Relaxed structures from a DFT study of interstitial H near the interface of amorphous HfO2 on amorphous InGaZnO4

They can include metastable forms and reference structures, such as a clean host or a free molecule. Learned potentials proposed many of the starting structures, and made any amorphous part.

A periodic cell (Ga40HHf80In40O320Zn40, charge -1), relaxed in HSE06:
521
Lattice="11 11 0 -11 11 0 0 0 26.3517" pbc="T T T"
O -3.088 12.073 0.046
O 7.933 12.098 0.049
O -4.951 8.417 0.104
O 6.074 8.409 0.107
In -9.286 9.328 0.237
In 1.728 9.304 0.238
O 4.357 5.751 0.384
O 4.345 16.738 0.429
O -5.811 11.086 0.469
O 5.204 11.091 0.481
Ga 0.813 4.331 0.671
O -7.575 8.286 0.654
O 3.453 8.289 0.659
Ga 0.85 15.312 0.715
O -0.668 5.577 0.817
In -1.363 2.068 0.942
In -1.417 13.102 0.927
O -0.606 16.598 0.888
Zn -5.765 13.021 1.039
Zn 5.217 13.033 1.016
O 0.201 7.943 1.119
O 0.209 18.963 1.103
O -3.334 9.785 1.501
O 7.673 9.814 1.502
Zn -4.038 7.486 1.583
Zn 6.97 7.455 1.593
O -3.824 5.415 1.664
O -3.801 16.403 1.68
In -6.169 9.565 1.809
In 4.861 9.565 1.817
O -10.286 10.291 1.836
O 0.698 2.78 1.91
O 1.817 5.371 1.895
In -1.293 9.534 1.868
O 0.763 10.264 1.851
In -9.111 12.01 1.941
In 1.889 12.008 1.917
In -1.305 20.506 1.864
O 0.756 13.805 1.977
O 1.842 16.335 1.975
Zn -3.711 11.585 2.077
Zn 7.268 11.617 2.054
Ga -2.007 5.508 2.19
In 3.657 6.609 2.178
O -7.353 13.104 2.24
O 3.636 13.13 2.217
Ga -2.003 16.495 2.243
In 3.62 17.607 2.2
O -2.231 7.444 2.287
O -2.205 18.453 2.279
O -4.358 13.392 2.378
O 6.592 13.423 2.389
Ga 0.639 17.736 2.431
Ga 0.668 6.757 2.468
O -1.78 3.667 2.631
O -1.696 11.802 2.631
O -1.75 14.637 2.633
O 9.232 11.882 2.706
Zn 2.919 3.788 2.772
O -5.661 7.741 2.771
O 5.374 7.765 2.796
O -7.825 10.398 2.82
O 3.217 10.417 2.831
Zn 2.956 14.771 2.89
Zn 6.196 15.229 2.908
Zn -4.752 15.194 2.97
O 2.01 7.802 3.112
O 1.964 18.801 3.092
O 4.495 4.902 3.253
O -5.149 10.808 3.376
O 5.863 10.852 3.402
O 4.497 15.889 3.458
O -0.55 5.928 3.598
Ga -9.414 9.583 3.568
Ga 1.643 9.587 3.582
O -0.532 16.91 3.621
Zn 4.228 11.91 3.72
In 0.07 3.816 3.76
Zn -6.773 11.866 3.763
In 0.113 14.832 3.782
O -0.682 9.257 3.92
Zn -2.843 13.451 3.891
Zn 8.136 13.457 3.853
O -0.69 20.281 3.919
O -9.81 11.565 4.097
O 1.233 11.557 4.107
O 1.955 3.978 4.448
O -3.362 5.971 4.521
In -1.891 7.572 4.499
O -3.277 17.006 4.482
In -1.87 18.598 4.516
In -0.803 11.34 4.587
In 10.172 11.363 4.614
O 2 14.992 4.58
In -5.228 7.2 4.744
In 5.809 7.233 4.788
Ga -4.16 10.367 4.831
O 3.707 6.745 4.943
O -3.706 8.632 4.932
Ga 6.835 10.388 4.858
O 3.654 17.832 4.937
O 7.315 8.673 4.988
O -4.191 14.387 4.982
O 6.759 14.259 5.056
O -0.813 2.636 5.206
O -2.824 11.684 5.183
O -0.762 13.616 5.184
In 3.785 4.665 5.342
O 8.162 11.665 5.271
O -9.018 9.36 5.43
O 2.057 9.36 5.441
O 3.733 12.649 5.419
O -7.195 12.323 5.539
In 3.63 15.839 5.535
Ga -3.767 4.814 5.889
Ga -3.685 15.886 5.898
Ga 2.982 7.911 6.111
In -9.021 11.527 6.107
In 2.01 11.566 6.105
Zn 5.421 13.126 6.074
Ga 2.983 19.001 6.14
Zn -5.835 13.574 6.194
O -5.382 5.627 6.298
O 5.803 5.812 6.358
O -4.922 10.982 6.375
O 5.961 11.043 6.359
O -1.105 7.481 6.463
O -0.049 10.713 6.486
O -1.076 18.476 6.471
O -0.078 21.719 6.513
O -6.261 8.46 6.689
O 4.692 8.427 6.781
Zn 0.381 8.762 6.76
Zn 0.374 19.771 6.782
Ga -0.358 14.024 6.936
Ga -0.373 3.042 6.953
Ga -3.344 11.962 7.035
Ga 7.729 11.955 7.114
O -2.716 4.897 7.404
O 1.803 7.387 7.4
Ga -6.155 10.157 7.423
O 0.099 15.733 7.432
O -2.63 15.878 7.423
O 1.824 18.407 7.419
H 3.343 3.94 7.489
O 0.022 4.752 7.491
Ga 4.835 10.107 7.491
O 0.972 1.885 7.622
Ga -1.281 6.085 7.596
O 0.993 12.886 7.606
O 3.305 15.487 7.554
Ga -1.201 17.062 7.589
Zn -5.471 6.972 7.728
O -7.917 10.593 7.717
O 3.105 10.699 7.739
O -1.808 13.148 7.738
O 6.452 13.221 7.717
O -4.541 13.27 7.67
O -1.823 2.159 7.773
Zn 5.426 6.912 7.865
O -2.584 10.613 8.082
O 8.446 10.6 8.135
Zn 1.762 16.584 8.087
O 2.909 4.234 8.314
Zn 1.603 5.708 8.324
In -0.648 11.371 8.411
In 10.4 11.396 8.457
O -3.83 7.271 8.697
O 7.096 7.292 8.779
O 0.564 9.52 8.821
In -3.218 3.446 8.916
In -3.175 14.408 8.917
O 0.563 20.524 8.857
O -5.309 10.327 9.036
Zn 2.109 2.392 9.093
O 5.712 10.401 9.061
In -3.483 9.193 9.247
Zn 2.007 13.213 9.176
Ga 4.195 15.515 9.246
In 7.531 9.192 9.289
Ga -8.644 9.951 9.289
Ga 2.339 9.956 9.286
O 4.492 17.417 9.256
O -0.781 17.66 9.34
O 4.459 6.262 9.437
O -0.769 6.684 9.357
Zn 5.479 12.385 9.438
Zn -5.391 12.252 9.476
O -6.898 13.481 9.608
O 3.909 13.67 9.555
Ga 4.294 4.372 9.784
O 3.652 8.873 9.996
O 6.077 15.459 10
Ga -0.145 8.367 10.092
O -7.393 8.863 10.064
O 2.385 16.372 10.114
Ga -0.133 19.315 10.076
O -4.789 15.452 10.154
O 2.082 5.684 10.307
O -8.856 11.43 10.301
O 2.156 11.431 10.319
O -3.758 12.902 10.278
O 7.16 12.947 10.284
O -0.94 0.948 10.418
O -0.882 11.884 10.389
In -4.693 6.578 10.546
O -2.02 3.966 10.569
In 6.334 6.621 10.63
O -1.779 9.043 10.608
O -1.974 14.945 10.616
Ga 3.134 18.102 10.553
O -1.744 20.024 10.627
Ga 3.118 7.188 10.67
Ga -1.401 5.681 10.79
Ga -1.392 16.677 10.792
O 1.483 2.77 10.919
O 1.345 13.735 10.96
O 1.366 8.124 11.117
O -4.522 8.728 11.101
O 6.482 8.817 11.132
Ga 4.905 9.866 11.099
O 1.356 18.879 11.078
Ga -6.097 9.767 11.15
O 5.04 11.692 11.315
O -5.88 11.568 11.39
In -2.625 11.639 11.392
In 8.284 11.639 11.357
Zn 0.633 0.648 11.524
In -7.58 12.725 11.513
Ga 1.673 4.434 11.635
O -2.851 6.414 11.627
Zn 0.64 11.6 11.582
In 3.368 12.836 11.579
Ga 1.688 15.393 11.636
O 3.695 4.077 11.717
Zn -4.155 14.34 11.732
Zn 6.699 14.322 11.685
O -2.813 17.437 11.655
O -6.471 6.703 11.865
O -0.007 16.22 11.914
O -0.1 5.111 11.962
O 4.572 6.819 11.979
O 3.465 14.901 12.175
In -1.247 3.225 12.45
In -2.455 8.448 12.541
In -1.13 14.26 12.49
O 0.185 9.985 12.62
In -2.411 19.463 12.577
O 0.33 20.994 12.571
O -6.808 9.35 12.826
O 4.215 9.456 12.779
Ga 4.493 5.235 12.883
O -3.05 13.167 12.904
O 7.905 13.159 12.886
Ga 4.443 16.212 12.897
Ga 0.997 8.384 12.992
O -2.926 10.508 13.049
O 8.097 10.521 13.033
Ga 1.056 19.346 12.955
O 6.162 15.507 13.146
O -0.156 1.652 13.171
O -0.235 12.586 13.215
O -4.81 15.526 13.202
O -0.637 7.464 13.338
O 2.618 12.027 13.329
O 1.974 6.752 13.435
O -8.251 12.091 13.352
O -0.608 18.517 13.371
O 1.425 4.004 13.535
Zn -5.479 8.25 13.544
Zn 5.498 8.265 13.466
O 2.002 17.718 13.457
O 1.15 14.93 13.603
Zn -3.257 5.782 13.696
O 7.214 7.658 13.847
Zn -3.248 16.824 13.752
O -3.776 7.623 13.851
O -1.598 4.584 14.009
Zn -0.779 10.764 13.999
Zn 10.349 10.781 13.959
O -1.619 15.632 14.001
Hf 0.22 5.731 14.105
Hf 0.225 16.75 14.132
Zn -7.715 10.342 14.166
Zn 3.265 10.344 14.153
Hf 1.489 2.194 14.433
Hf 1.422 13.135 14.477
Hf -3.584 11.989 14.645
Hf 7.447 11.968 14.643
O 4.197 5.473 14.69
O 1.826 8.886 14.748
O 4.256 16.535 14.719
O 1.844 19.876 14.751
O -5.33 13.277 15.096
O 5.67 13.267 15.1
Hf 2.964 7.154 15.246
O 4.705 8.189 15.31
Hf 2.981 18.163 15.271
O -6.285 8.219 15.368
O -2.06 10.907 15.438
O 9.023 10.925 15.376
Hf 5.66 15.246 15.41
Hf -5.344 15.252 15.413
O 0.667 11.339 15.536
O -10.283 11.361 15.5
O -3.657 5.189 15.64
O -4.917 10.846 15.732
O 6.115 10.833 15.725
O -2.556 13.383 15.722
O 8.473 13.374 15.705
O -3.672 16.223 15.702
O 1.638 5.679 15.811
O 1.645 16.687 15.826
O 0.149 2.85 15.884
O -0.797 6.031 15.893
O -8.085 13.649 15.853
O 2.881 13.627 15.851
O 0.101 13.81 15.948
O -0.798 17.032 15.917
O 3.37 10.741 16.058
O -7.645 10.753 16.071
Hf -1.818 4.295 16.185
Hf -1.815 15.292 16.202
Hf -6.472 12.277 16.542
Hf 4.531 12.271 16.538
Hf -0.942 1.204 16.558
Hf -0.996 12.18 16.594
Hf 1.304 9.749 16.724
Hf -9.685 9.76 16.713
Hf 5.829 9.035 16.762
Hf -5.154 9.058 16.805
O -3.486 8.051 16.945
O 7.509 8.059 16.932
O 2.394 7.868 17.124
O -0.2 8.273 17.13
O 2.4 18.872 17.141
O -0.191 19.276 17.133
O -5.623 15.298 17.347
O 5.396 15.305 17.347
Hf 0.591 6.423 17.431
Hf 0.6 17.428 17.448
Hf 1.775 3.372 17.469
Hf 1.765 14.363 17.485
O -0.121 4.348 17.642
O -0.118 15.353 17.659
O -0.516 10.614 17.821
O 10.497 10.628 17.783
O -2.699 4.647 17.947
O -5.901 7.432 17.938
O 5.093 7.416 17.91
O 5.859 12.484 18.047
O -2.69 15.621 17.967
Hf -1.959 8.766 18.142
O -5.146 12.486 18.051
Hf -1.957 19.765 18.129
Hf -4.26 6.126 18.18
Hf -4.251 17.114 18.153
O -1.662 1.99 18.274
O -1.672 12.975 18.315
O -7.527 13.298 18.27
O 3.478 13.291 18.262
O -8.742 10.27 18.355
O 2.263 10.277 18.351
O 2.097 5.167 18.54
O -5.903 9.943 18.531
O 5.109 9.931 18.506
O 7.967 10.413 18.548
O 1.032 1.976 18.605
O -3.05 10.403 18.561
O 2.103 16.159 18.552
O 1.036 12.996 18.662
Hf -7.461 8.517 19.023
Hf 3.547 8.513 19.014
O -2.879 7.207 19.218
Hf -5.779 14.226 19.163
Hf 5.222 14.224 19.164
O -2.867 18.195 19.196
Hf -1.178 3.775 19.287
O -0.416 6.158 19.307
Hf -1.165 14.762 19.305
O -0.411 17.151 19.32
Hf 9.681 11.412 19.62
O -5.17 5.305 19.713
O 1.669 7.788 19.686
Hf 6.32 11.257 19.741
Hf -1.32 11.4 19.657
Hf -8.446 11.853 19.681
Hf 2.566 11.851 19.688
O -5.158 16.301 19.699
O 1.663 18.783 19.689
Hf -4.688 11.265 19.758
O -1.011 20.019 19.944
O -1.016 9.01 19.964
O -4.164 13.512 20.186
O 6.843 13.525 20.18
Hf 1.371 5.782 20.361
O -6.446 12.283 20.375
O 4.566 12.281 20.369
Hf 1.374 16.78 20.372
O -2.375 4.776 20.512
O -2.365 15.761 20.527
O -8.005 9.937 20.616
O 3.01 9.935 20.611
O -10.467 11.187 20.596
O 0.54 11.178 20.612
O -1.279 2.193 20.716
O 0.411 4.047 20.703
O -6.749 7.606 20.665
O 4.262 7.605 20.654
O 0.418 15.046 20.725
O -1.274 13.185 20.752
O -6.828 14.838 20.794
O 4.172 14.832 20.797
Hf -1.748 6.672 20.913
O -2.893 11.175 20.924
O 8.115 11.174 20.908
Hf -1.747 17.661 20.909
Hf 0.8 9.134 21.037
Hf 0.793 20.14 21.032
O -5.009 9.926 21.442
O 5.998 9.922 21.43
O -8.734 13.016 21.375
O 2.283 13.005 21.388
Hf 4.665 5.73 21.593
Hf 4.659 16.729 21.602
Hf -3.467 3.572 21.749
O 0.155 7.035 21.734
O 0.151 18.034 21.739
Hf -3.477 14.562 21.753
Hf 0.374 2.245 21.867
O -3.07 7.827 21.873
Hf 0.392 13.242 21.878
O -3.069 18.825 21.859
O 2.539 5.938 21.968
O 2.536 16.935 21.982
O -4.503 5.223 22.287
Hf -6.817 9.234 22.256
Hf 4.193 9.232 22.252
Hf -6.878 13.338 22.322
Hf 4.134 13.337 22.328
O -4.496 16.224 22.279
Hf -3.097 9.778 22.391
Hf 7.91 9.774 22.373
O 2.085 8.694 22.593
O -0.919 9.558 22.567
O 2.076 19.694 22.593
O -0.916 20.557 22.551
O -2.072 5.604 22.828
O -6.959 11.236 22.843
O 4.06 11.232 22.843
O -2.061 16.611 22.841
O -4.841 13.443 22.894
O 6.177 13.445 22.892
O -5.919 7.396 23.084
O 5.091 7.394 23.079
O -2.232 2.855 23.192
O 4.141 4.292 23.209
O -2.269 13.876 23.226
O 4.139 15.286 23.214
O 0.599 0.817 23.437
Hf 1.531 6.97 23.439
O 0.606 11.816 23.449
Hf 1.524 17.971 23.444
O 0.424 3.398 23.512
O 0.406 14.389 23.53
Hf -3.767 6.735 23.563
Hf -3.749 17.729 23.561
O -2.482 11.117 24.004
O 8.519 11.111 23.999
O -3.767 8.783 24.103
O 7.249 8.777 24.097
Hf -1.314 4.418 24.31
O -7.75 13.115 24.293
O 3.25 13.106 24.293
Hf -1.321 15.416 24.335
Hf -0.598 10.411 24.372
Hf -0.594 21.402 24.36
O -7.033 9.279 24.493
O 3.98 9.277 24.494
Hf 7.369 12.98 24.542
O 0.088 6.024 24.567
O -4.876 11.326 24.581
O 6.132 11.331 24.592
Hf -3.66 12.986 24.563
O 0.091 17.017 24.581
O 2.954 6.359 24.672
O 2.944 17.355 24.688
O -5.129 5.868 24.89
O 0.626 8.63 24.886
Hf -6.872 11.248 24.875
Hf 4.135 11.244 24.875
O -5.097 16.859 24.879
O 0.619 19.626 24.879
Hf 1.196 2.051 24.989
Hf 1.198 13.053 25
Hf 3.969 4.363 25.172
O -2.512 6.408 25.212
Hf 3.97 15.371 25.179
O -2.495 17.365 25.23
Hf -6.432 7.437 25.319
Hf 4.59 7.426 25.308
O -2.848 3.678 25.451
O -2.816 14.641 25.527
Hf -0.846 7.275 25.845
Hf -3.723 10.031 25.785
Hf 7.286 10.028 25.78
O -5.487 14.096 25.78
O 5.506 14.108 25.78
O -0.184 0.764 25.903
O -0.321 3.299 25.893
O -1.69 9.25 25.877
O -0.183 11.781 25.919
O -0.299 14.315 25.931
Hf -0.842 18.269 25.851
O -1.695 20.238 25.869
O 2.215 3.698 25.978
O 2.228 14.691 25.99
O -8.614 11.375 26.116
O 2.393 11.368 26.121
Zn -4.219 4.79 26.238
Zn -4.213 15.785 26.255
